Relaxed structures: Pm-3m TmMg(100) on R-3m Sb(0001)

8 cells of TmMg(100) on 7 of Sb(0001), with [001] along [10-10]; the film is strained by +1.4% and +0.4% in the plane and −1.0% along its normal. The learned potential PET-MAD placed the film on the substrate, for up to three pairs of terminations. DFT then relaxed up to 6 Å on each side of the interface, with the rest of the substrate held and the rest of the film rigid, and the same atoms of each slab alone.

The interface (32 Mg, 56 Sb and 32 Tm atoms), relaxed in r2SCAN+rVV10:
120
Lattice="0 7.4992 0 -15.1538 -3.7496 0 0 0 43.2" pbc="T T F"
Sb -12.988 0.005 7.477
Sb -8.659 0.005 7.477
Sb -4.329 0.005 7.477
Sb 0.001 0.005 7.477
Sb -10.823 3.755 7.477
Sb -6.494 3.755 7.477
Sb -2.164 3.755 7.477
Sb -12.986 -2.495 8.979
Sb -15.151 1.255 8.979
Sb -10.821 1.255 8.979
Sb -6.492 1.255 8.979
Sb -2.162 1.255 8.979
Sb -8.657 5.004 8.979
Sb -4.327 5.004 8.979
Sb -15.149 -1.246 11.298
Sb -10.819 -1.246 11.298
Sb -6.49 -1.246 11.298
Sb -12.984 2.503 11.298
Sb -8.654 2.503 11.298
Sb -4.325 2.503 11.298
Sb -2.16 6.253 11.298
Sb -12.989 0 12.788
Sb -8.659 0 12.788
Sb -4.33 0 12.788
Sb 0 0 12.788
Sb -10.824 3.75 12.788
Sb -6.495 3.75 12.788
Sb -2.165 3.75 12.788
Sb -12.989 -2.5 15.05
Sb -10.824 1.25 15.05
Sb -6.495 1.25 15.05
Sb -2.165 1.25 15.05
Sb -8.659 4.999 15.05
Sb -4.33 4.999 15.05
Sb 0 4.999 15.05
Sb -10.829 -1.26 16.58
Sb -6.489 -1.244 16.577
Sb -4.34 2.422 16.56
Sb -0.01 2.411 16.558
Sb -12.994 2.498 16.588
Sb -8.655 2.493 16.609
Sb -2.174 6.285 16.566
Sb -4.394 -0.125 18.794
Sb -1.951 4 18.866
Sb -0.181 7.417 18.881
Sb -14.079 0.279 19.022
Sb -5.492 3.953 18.965
Sb -10.849 3.623 19.231
Sb -2.323 1.412 20.12
Sb -6.242 1.517 20.296
Sb -13.788 -2.128 20.667
Sb -10.085 1.54 20.94
Sb -9.891 -2.023 21.094
Sb -6.204 5.41 21.244
Sb -2.421 5.365 21.265
Sb -13.832 1.683 21.416
Tm -4.274 -0.092 22.102
Tm -4.338 3.319 22.103
Tm -8.025 -0.095 22.233
Tm -0.592 -0.086 22.247
Tm -8.106 3.397 22.218
Tm -0.579 3.373 22.318
Tm -11.861 3.604 22.296
Tm -11.926 -0.301 22.374
Mg -9.924 -2.164 24.177
Mg -10.028 1.637 24.189
Mg -6.157 5.3 24.165
Mg -2.474 5.306 24.219
Mg -13.819 -2.15 24.317
Mg -13.836 1.582 24.289
Mg -6.157 1.632 24.27
Mg -2.492 1.617 24.317
Tm -11.875 -0.3 26.037
Tm -8.096 -0.279 26
Tm -8.101 3.449 26.027
Tm -11.892 3.474 26.026
Tm -0.572 7.208 26.047
Tm -4.334 -0.299 26.056
Tm -0.553 3.442 26.074
Tm -4.329 3.459 26.089
Mg -13.797 -2.172 27.865
Mg -10.009 -2.172 27.865
Mg -13.797 1.578 27.865
Mg -10.009 1.578 27.865
Mg -6.221 1.578 27.865
Mg -2.432 1.578 27.865
Mg -6.221 5.327 27.865
Mg -2.432 5.327 27.865
Tm -11.903 -0.297 29.715
Tm -8.115 -0.297 29.715
Tm -4.326 -0.297 29.715
Tm -11.903 3.452 29.715
Tm -8.115 3.452 29.715
Tm -4.326 3.453 29.715
Tm -0.538 3.452 29.715
Tm -0.538 7.202 29.715
Mg -13.796 -2.172 31.603
Mg -10.008 -2.172 31.603
Mg -13.796 1.577 31.603
Mg -10.008 1.577 31.603
Mg -6.219 1.577 31.603
Mg -2.431 1.577 31.603
Mg -6.219 5.327 31.603
Mg -2.431 5.327 31.603
Tm -11.905 -0.297 33.531
Tm -8.117 -0.297 33.531
Tm -4.328 -0.297 33.531
Tm -11.905 3.453 33.531
Tm -8.117 3.453 33.531
Tm -4.328 3.453 33.531
Tm -0.54 3.453 33.531
Tm -0.54 7.202 33.531
Mg -13.798 -2.172 35.502
Mg -10.009 -2.172 35.502
Mg -13.798 1.578 35.502
Mg -10.009 1.578 35.502
Mg -6.221 1.578 35.502
Mg -2.432 1.578 35.502
Mg -6.221 5.327 35.502
Mg -2.432 5.327 35.502

The strained slab of Pm-3m TmMg(100) alone (32 Mg and 32 Tm atoms), relaxed in r2SCAN+rVV10:
64
Lattice="0 7.4992 0 -15.1538 -3.7496 0 0 0 26.88" pbc="T T F"
Tm -11.913 -0.24 6.978
Tm -8.125 -0.24 6.978
Tm -4.336 -0.24 6.978
Tm -11.913 3.51 6.978
Tm -8.125 3.51 6.978
Tm -4.336 3.51 6.978
Tm -0.548 3.51 6.978
Tm -0.548 7.26 6.978
Mg -13.807 -2.115 8.751
Mg -10.019 -2.115 8.751
Mg -13.807 1.635 8.751
Mg -10.019 1.635 8.751
Mg -6.231 1.635 8.751
Mg -2.442 1.635 8.751
Mg -6.231 5.385 8.751
Mg -2.442 5.385 8.751
Tm -11.913 -0.24 10.601
Tm -8.125 -0.24 10.601
Tm -4.336 -0.24 10.601
Tm -11.913 3.51 10.601
Tm -8.125 3.51 10.601
Tm -4.336 3.51 10.601
Tm -0.548 3.51 10.601
Tm -0.548 7.259 10.601
Mg -13.807 -2.115 12.468
Mg -10.019 -2.115 12.468
Mg -13.807 1.635 12.468
Mg -10.019 1.635 12.468
Mg -6.23 1.635 12.468
Mg -2.442 1.635 12.468
Mg -6.23 5.384 12.468
Mg -2.442 5.384 12.468
Tm -11.913 -0.24 14.317
Tm -8.125 -0.24 14.317
Tm -4.336 -0.24 14.317
Tm -11.913 3.509 14.317
Tm -8.125 3.509 14.317
Tm -4.336 3.509 14.317
Tm -0.548 3.509 14.317
Tm -0.548 7.259 14.317
Mg -13.806 -2.115 16.205
Mg -10.017 -2.115 16.205
Mg -13.806 1.634 16.205
Mg -10.017 1.634 16.205
Mg -6.229 1.634 16.205
Mg -2.441 1.634 16.205
Mg -6.229 5.384 16.205
Mg -2.441 5.384 16.205
Tm -11.915 -0.24 18.133
Tm -8.127 -0.24 18.133
Tm -4.338 -0.24 18.133
Tm -11.915 3.51 18.133
Tm -8.127 3.51 18.133
Tm -4.338 3.51 18.133
Tm -0.55 3.51 18.133
Tm -0.55 7.259 18.133
Mg -13.808 -2.115 20.105
Mg -10.019 -2.115 20.105
Mg -13.808 1.635 20.105
Mg -10.019 1.635 20.105
Mg -6.231 1.635 20.105
Mg -2.442 1.635 20.105
Mg -6.231 5.384 20.105
Mg -2.442 5.384 20.105

The interface (32 Mg, 56 Sb and 32 Tm atoms), relaxed in r2SCAN+rVV10:
120
Lattice="0 7.4992 0 -15.1538 -3.7496 0 0 0 40.96" pbc="T T F"
Sb -12.988 0.005 6.654
Sb -8.659 0.005 6.654
Sb -4.329 0.005 6.654
Sb 0.001 0.005 6.654
Sb -10.823 3.755 6.654
Sb -6.494 3.755 6.654
Sb -2.164 3.755 6.654
Sb -12.986 -2.495 8.155
Sb -15.151 1.255 8.155
Sb -10.821 1.255 8.155
Sb -6.492 1.255 8.155
Sb -2.162 1.255 8.155
Sb -8.657 5.004 8.155
Sb -4.327 5.004 8.155
Sb -15.149 -1.246 10.475
Sb -10.819 -1.246 10.475
Sb -6.49 -1.246 10.475
Sb -12.984 2.503 10.475
Sb -8.654 2.503 10.475
Sb -4.325 2.503 10.475
Sb -2.16 6.253 10.475
Sb -12.989 0 11.964
Sb -8.659 0 11.964
Sb -4.33 0 11.964
Sb 0 0 11.964
Sb -10.824 3.75 11.964
Sb -6.495 3.75 11.964
Sb -2.165 3.75 11.964
Sb -12.989 -2.5 14.226
Sb -10.824 1.25 14.226
Sb -6.495 1.25 14.226
Sb -2.165 1.25 14.226
Sb -8.659 4.999 14.226
Sb -4.33 4.999 14.226
Sb 0 4.999 14.226
Sb -15.15 -1.28 15.722
Sb -6.497 -1.279 15.724
Sb -10.823 -1.291 15.769
Sb -13.001 2.532 15.822
Sb -8.653 2.531 15.824
Sb -4.291 2.484 15.772
Sb -2.205 6.232 15.772
Sb -13.049 0.041 17.933
Sb -8.597 0.028 17.93
Sb -0.28 0.05 17.972
Sb -4.593 0.059 18.033
Sb -6.232 3.789 17.964
Sb -1.899 3.813 18.036
Sb -10.82 4.09 18.207
Sb -10.819 1.406 19.229
Sb -14.37 -1.813 19.828
Sb -14.309 1.92 19.818
Sb -7.326 1.904 19.818
Sb -3.205 1.91 19.771
Sb -7.256 5.688 19.826
Sb -3.274 5.667 19.77
Mg -9.269 3.887 20.749
Mg -12.358 3.888 20.755
Mg -1.319 -0.007 20.866
Mg -5.314 0.052 20.947
Mg -5.16 3.741 20.854
Mg -1.161 3.804 20.942
Mg -12.431 -0.155 21.109
Mg -9.198 -0.16 21.105
Tm -14.484 1.945 22.843
Tm -7.146 1.945 22.84
Tm -3.219 1.889 22.817
Tm -3.262 5.632 22.818
Tm -14.484 -1.934 22.869
Tm -10.812 1.893 22.902
Tm -7.142 5.561 22.866
Tm -10.81 -1.979 23.157
Mg -5.174 0.011 24.635
Mg -1.3 3.761 24.636
Mg -12.724 0.025 24.748
Mg -8.903 0.024 24.748
Mg -1.333 -0.013 24.666
Mg -5.144 3.734 24.666
Mg -12.729 3.697 24.812
Mg -8.897 3.696 24.814
Tm -14.602 -1.883 26.527
Tm -10.814 -1.883 26.527
Tm -14.602 1.866 26.527
Tm -10.814 1.866 26.527
Tm -7.026 1.866 26.527
Tm -3.237 1.866 26.527
Tm -7.026 5.616 26.527
Tm -3.237 5.616 26.527
Mg -12.708 -0.009 28.377
Mg -8.92 -0.009 28.377
Mg -5.131 -0.009 28.377
Mg -1.343 -0.009 28.377
Mg -12.708 3.741 28.377
Mg -8.92 3.741 28.377
Mg -5.131 3.741 28.377
Mg -1.343 3.741 28.377
Tm -14.608 -1.882 30.301
Tm -10.82 -1.882 30.301
Tm -14.608 1.868 30.301
Tm -10.82 1.868 30.301
Tm -7.031 1.868 30.301
Tm -3.243 1.868 30.301
Tm -7.031 5.618 30.301
Tm -3.243 5.618 30.301
Mg -12.709 -0.005 32.212
Mg -8.921 -0.005 32.212
Mg -5.132 -0.005 32.212
Mg -1.344 -0.005 32.212
Mg -12.709 3.745 32.212
Mg -8.921 3.745 32.212
Mg -5.132 3.745 32.212
Mg -1.344 3.745 32.212
Tm -14.606 -1.881 34.067
Tm -10.817 -1.881 34.067
Tm -14.606 1.869 34.067
Tm -10.817 1.869 34.067
Tm -7.029 1.869 34.067
Tm -3.24 1.869 34.067
Tm -7.029 5.618 34.067
Tm -3.24 5.618 34.067

The strained slab of Pm-3m TmMg(100) alone (32 Mg and 32 Tm atoms), relaxed in r2SCAN+rVV10:
64
Lattice="0 7.4992 0 -15.1538 -3.7496 0 0 0 26.88" pbc="T T F"
Mg -12.707 -0.045 6.906
Mg -8.914 -0.046 6.906
Mg -5.133 -0.046 6.906
Mg -1.338 -0.046 6.906
Mg -12.707 3.703 6.906
Mg -8.914 3.704 6.907
Mg -5.132 3.704 6.906
Mg -1.338 3.705 6.906
Tm -14.6 -1.92 8.868
Tm -10.811 -1.921 8.868
Tm -14.6 1.829 8.869
Tm -10.811 1.829 8.868
Tm -7.023 1.829 8.87
Tm -3.235 1.829 8.866
Tm -7.023 5.579 8.87
Tm -3.235 5.579 8.867
Mg -12.705 -0.046 10.737
Mg -8.918 -0.046 10.738
Mg -5.128 -0.046 10.737
Mg -1.341 -0.046 10.737
Mg -12.705 3.704 10.737
Mg -8.918 3.704 10.738
Mg -5.128 3.704 10.737
Mg -1.341 3.704 10.737
Tm -14.6 -1.921 12.569
Tm -10.812 -1.921 12.569
Tm -14.6 1.829 12.569
Tm -10.812 1.829 12.569
Tm -7.023 1.829 12.569
Tm -3.235 1.829 12.569
Tm -7.023 5.578 12.569
Tm -3.235 5.579 12.569
Mg -12.706 -0.046 14.419
Mg -8.917 -0.046 14.419
Mg -5.129 -0.046 14.419
Mg -1.341 -0.046 14.419
Mg -12.706 3.704 14.419
Mg -8.917 3.704 14.419
Mg -5.129 3.704 14.419
Mg -1.341 3.704 14.419
Tm -14.606 -1.919 16.343
Tm -10.818 -1.919 16.343
Tm -14.606 1.831 16.343
Tm -10.818 1.831 16.343
Tm -7.029 1.831 16.343
Tm -3.241 1.831 16.343
Tm -7.029 5.58 16.343
Tm -3.241 5.58 16.343
Mg -12.707 -0.042 18.254
Mg -8.918 -0.042 18.254
Mg -5.13 -0.042 18.254
Mg -1.341 -0.042 18.254
Mg -12.707 3.707 18.254
Mg -8.918 3.707 18.254
Mg -5.13 3.707 18.254
Mg -1.341 3.707 18.254
Tm -14.603 -1.918 20.109
Tm -10.815 -1.918 20.109
Tm -14.603 1.831 20.109
Tm -10.815 1.831 20.109
Tm -7.026 1.831 20.109
Tm -3.238 1.831 20.109
Tm -7.026 5.581 20.109
Tm -3.238 5.581 20.109
